Relaxed structures from a DFT study of interstitial H in amorphous In-Ga-Zn oxide (In:Ga:Zn = 5:1:6)

They can include metastable forms and reference structures, such as a clean host or a free molecule. Learned potentials proposed many of the starting structures, and made any amorphous part.

A periodic cell (Ga6HIn30O90Zn36, charge -1), relaxed in r2SCAN:
163
Lattice="12.7773 0 0 0 12.7773 0 0 0 12.7773" pbc="T T T"
In 1.891 4.671 0.049
O 12.481 4.023 0.06
O 1.042 6.598 0.126
Zn 5.163 8.665 0.073
O 7.626 0.121 0.265
Zn 4.238 12.024 0.317
In 8.365 5.144 0.63
Zn 9.019 11.522 0.616
O 7.71 7.048 0.709
In 0.892 8.649 0.697
O 4.364 4.095 0.784
O 9.128 9.652 0.932
Zn 5.113 2.334 1.068
O 2.586 12.58 1.338
Zn 11.711 0.032 1.434
O 10.238 1.678 1.394
O 10.429 5.612 1.358
O 6.915 2.341 1.605
In 11.317 3.409 1.738
O 12.667 10.746 1.663
In 2.008 1.882 1.816
O 5.542 8.777 1.965
In 10.935 9.591 1.991
O 5.39 11.955 1.977
Zn 6.842 0.44 2.054
O 2.044 4.156 2.116
O 12.759 1.635 2.224
O 10.156 11.854 2.237
In 6.436 6.912 2.39
Ga 3.82 4.69 2.483
O 1.925 8.809 2.502
O 7.487 4.994 2.565
O 4.436 6.376 2.572
O 3.935 1.837 2.708
O 12.181 7.754 2.708
Zn 3.774 8.28 2.784
Ga 11.158 6.249 2.98
Zn 5.945 10.347 3.042
Zn 1.11 10.632 3.14
Zn 7.487 3.107 3.236
Zn 9.786 1.161 3.284
O 12.003 4.627 3.265
In 3.69 12.352 3.276
O 8.006 0.358 3.6
O 9.386 3.111 3.821
Zn 1.002 4.211 3.832
O 4.064 10.311 3.797
Zn 9.039 11.339 3.881
Zn 0.077 1.054 4.122
O 10.273 9.65 4.066
O 1.558 12.364 4.062
O 4.012 4.142 4.228
O 7.433 10.162 4.235
Zn 8.359 5.449 4.283
O 9.915 6.631 4.273
O 7.213 7.152 4.3
In 1.055 7.713 4.282
Zn 8.707 8.459 4.36
O 1.399 2.442 4.511
Ga 4.592 2.372 4.531
O 4.982 0.472 4.716
O 3.252 7.639 4.684
O 11.072 0.934 4.839
O 6.423 2.704 4.875
O 0.722 9.82 4.932
O 1.503 5.661 5.001
In 7.205 0.676 5.511
In 3.568 5.706 5.635
In 3.676 9.424 5.656
In 9.985 3.167 5.808
O 12.351 7.474 5.813
In 11.531 9.411 5.771
O 8.887 11.87 5.853
Zn 10.729 6.373 6.059
In 1.252 11.651 6.088
Ga 2.006 2.31 6.219
O 8.433 4.811 6.175
O 3.833 2.265 6.324
O 11.381 4.57 6.403
O 5.594 5.52 6.388
In 6.79 7.16 6.403
O 8.425 8.452 6.365
In 7.412 10.351 6.439
O 3.201 11.242 6.452
Zn 4.365 12.75 6.494
Zn 6.81 3.698 6.573
Zn 0.397 5.338 6.593
O 5.502 8.868 6.704
In 10.54 12.716 6.722
O 8.171 2.034 6.857
O 12.101 11.3 6.871
O 6.281 12.074 6.868
O 1.293 0.804 7.071
O 1.125 3.536 7.268
O 2.586 8.338 7.262
H 10.574 9.347 7.328
O 10.743 1.959 7.45
O 3.264 5.132 7.657
O 10.271 6.698 7.958
Zn 8.863 5.343 8.068
Zn 4.449 2.373 8.309
In 12.501 2.439 8.31
Zn 5.049 5.274 8.332
O 4.276 0.418 8.44
O 0.742 6.135 8.426
O 5.986 3.551 8.498
O 7.54 6.786 8.546
In 9.062 8.336 8.487
In 4.316 8.477 8.469
O 7.904 10.101 8.506
Ga 1.368 7.895 8.578
Zn 12.573 10.44 8.684
Zn 5.674 11.874 8.714
In 8.982 1.823 8.845
O 9.767 12.678 8.812
O 1.599 11.026 8.891
In 2.184 0.267 9.036
In 1.975 4.415 9.155
Zn 11.758 6.53 9.199
O 12.511 8.499 9.237
O 8.928 3.878 9.292
O 4.636 10.308 9.347
O 2.887 2.418 9.532
O 4.912 6.793 9.514
O 0.234 0.955 9.708
O 0.059 3.735 9.919
O 2.599 8.315 9.945
O 11.27 10.775 10.04
In 8.974 11.062 10.002
Zn 7.103 3.731 10.187
Zn 6.688 6.905 10.367
O 6.811 11.883 10.371
O 9.399 8.915 10.583
In 2.796 10.391 10.604
In 11.392 12.735 10.61
O 7.6 1.838 10.675
Zn 10.336 4.08 10.724
O 10.661 2.044 10.81
O 10.896 5.916 10.795
Zn 5.945 10.183 10.809
Zn 3.334 6.861 10.919
O 2.789 5.024 10.986
Zn 11.383 9.081 10.979
O 2.645 12.53 11.12
Zn 3.308 1.637 11.306
O 6.771 5.168 11.409
O 6.664 8.556 11.424
Ga 6.595 0.511 11.539
In 0.081 2.342 11.527
O 9.63 12.27 11.666
O 1.399 10.102 12.111
O 4.449 10.374 12.129
O 4.972 1.069 12.247
Zn 8.417 8.502 12.349
O 12.518 0.349 12.419
In 9.127 1.639 12.381
O 9.305 3.719 12.392
Zn 5.163 5.389 12.411
O 2.005 2.478 12.52
In 11.791 6.207 12.609
O 4.249 7.029 12.559
O 11.658 8.387 12.748
Zn 1.3 11.941 12.699

A periodic cell (Ga6HIn30O90Zn36, charge -1), relaxed in HSE06:
163
Lattice="12.7773 0 0 0 12.7773 0 0 0 12.7773" pbc="T T T"
O 12.498 4.015 0.049
In 1.884 4.674 0.041
Zn 5.157 8.655 0.072
O 1.033 6.588 0.158
O 7.659 0.162 0.264
Zn 4.272 12.024 0.326
Zn 9.04 11.524 0.599
In 8.426 5.128 0.727
O 7.707 7.002 0.716
In 0.891 8.646 0.692
O 4.375 4.087 0.788
O 9.152 9.647 0.918
Zn 5.133 2.334 1.067
O 2.614 12.586 1.332
Zn 11.725 0.015 1.427
O 10.252 1.74 1.412
O 10.462 5.59 1.356
O 6.907 2.341 1.664
O 12.657 10.722 1.675
In 2.042 1.875 1.784
In 11.444 3.373 1.753
O 5.541 8.757 1.969
In 10.934 9.588 1.997
O 5.413 11.955 1.987
Zn 6.871 0.44 2.069
O 2.052 4.149 2.098
O 0.027 1.62 2.206
O 10.157 11.87 2.212
In 6.44 6.903 2.396
Ga 3.826 4.676 2.478
O 1.915 8.775 2.496
O 7.514 4.992 2.617
O 4.455 6.355 2.565
O 3.933 1.839 2.71
O 12.161 7.744 2.714
Zn 3.767 8.248 2.779
Ga 11.159 6.232 2.992
Zn 5.94 10.328 3.048
Zn 1.127 10.609 3.13
Zn 9.819 1.168 3.315
Zn 7.502 3.097 3.286
O 12.02 4.619 3.271
In 3.71 12.347 3.271
O 8.023 0.366 3.625
Zn 1.032 4.205 3.834
O 4.058 10.306 3.791
O 9.38 3.062 3.919
Zn 9.058 11.358 3.892
O 1.598 12.338 4.05
Zn 0.122 1.02 4.104
O 10.275 9.659 4.056
O 3.995 4.14 4.227
O 7.438 10.185 4.244
Zn 8.339 5.495 4.332
O 9.916 6.63 4.277
O 7.199 7.181 4.302
In 1.043 7.709 4.279
Zn 8.697 8.487 4.374
O 1.391 2.436 4.524
Ga 4.574 2.366 4.537
O 4.966 0.469 4.718
O 3.232 7.625 4.684
O 11.136 0.772 4.792
O 6.398 2.697 4.905
O 0.722 9.816 4.921
O 1.489 5.662 5.009
In 7.211 0.689 5.519
In 3.545 5.695 5.637
In 3.663 9.41 5.636
In 11.541 9.424 5.75
O 12.346 7.495 5.797
In 9.921 3.231 5.883
O 8.896 11.892 5.872
Zn 10.73 6.413 6.076
In 1.258 11.644 6.066
Ga 1.99 2.295 6.227
O 8.389 4.827 6.205
O 3.81 2.26 6.315
O 11.346 4.604 6.432
O 5.559 5.573 6.381
In 6.748 7.205 6.403
O 8.391 8.47 6.372
In 7.434 10.385 6.437
O 3.189 11.212 6.447
Zn 4.36 12.717 6.49
Zn 6.769 3.708 6.587
Zn 0.386 5.317 6.602
O 5.471 8.892 6.701
In 10.576 12.709 6.699
O 8.157 2.04 6.87
O 12.127 11.293 6.874
O 6.291 12.088 6.867
O 1.307 0.776 7.067
O 1.091 3.507 7.27
O 2.568 8.339 7.26
H 10.555 9.366 7.268
O 10.75 1.953 7.41
O 3.244 5.078 7.64
O 10.244 6.732 7.974
Zn 8.835 5.377 8.091
Zn 4.428 2.373 8.288
In 12.482 2.423 8.319
Zn 5.021 5.287 8.321
O 4.267 0.413 8.428
O 0.738 6.132 8.429
O 5.962 3.562 8.482
O 7.514 6.818 8.532
In 9.027 8.352 8.489
In 4.28 8.517 8.454
O 7.933 10.137 8.491
Ga 1.359 7.89 8.579
Zn 12.586 10.45 8.692
Zn 5.671 11.883 8.721
In 8.963 1.81 8.823
O 9.799 12.702 8.81
O 1.613 11.028 8.927
In 2.183 0.26 9.033
In 1.96 4.397 9.149
Zn 11.747 6.541 9.192
O 12.505 8.502 9.225
O 8.941 3.862 9.261
O 4.641 10.31 9.36
O 2.882 2.409 9.529
O 4.875 6.83 9.466
O 0.225 0.946 9.699
O 0.068 3.709 9.909
O 2.581 8.329 9.941
O 11.281 10.794 10.048
In 9.001 11.079 9.983
Zn 7.113 3.721 10.182
Zn 6.638 6.913 10.35
O 6.822 11.882 10.376
O 7.619 1.824 10.637
O 9.389 8.934 10.565
In 2.804 10.393 10.617
In 11.394 12.745 10.621
Zn 10.297 4.086 10.732
O 10.924 5.9 10.804
Zn 5.95 10.187 10.818
O 10.693 2.058 10.872
Zn 3.331 6.864 10.896
O 2.744 5.037 10.975
Zn 11.366 9.083 10.967
O 2.653 12.534 11.111
Zn 3.323 1.63 11.3
O 6.684 5.177 11.319
O 6.666 8.555 11.43
Ga 6.628 0.518 11.532
In 0.093 2.339 11.515
O 9.63 12.278 11.648
O 1.443 10.101 12.146
O 4.46 10.377 12.132
O 5.002 1.07 12.237
O 9.158 3.731 12.323
O 12.531 0.345 12.415
In 9.151 1.658 12.396
Zn 5.149 5.381 12.399
Zn 8.405 8.489 12.36
O 2.011 2.48 12.508
O 4.24 7.027 12.539
In 11.801 6.212 12.608
O 11.677 8.379 12.73
Zn 1.331 11.955 12.68
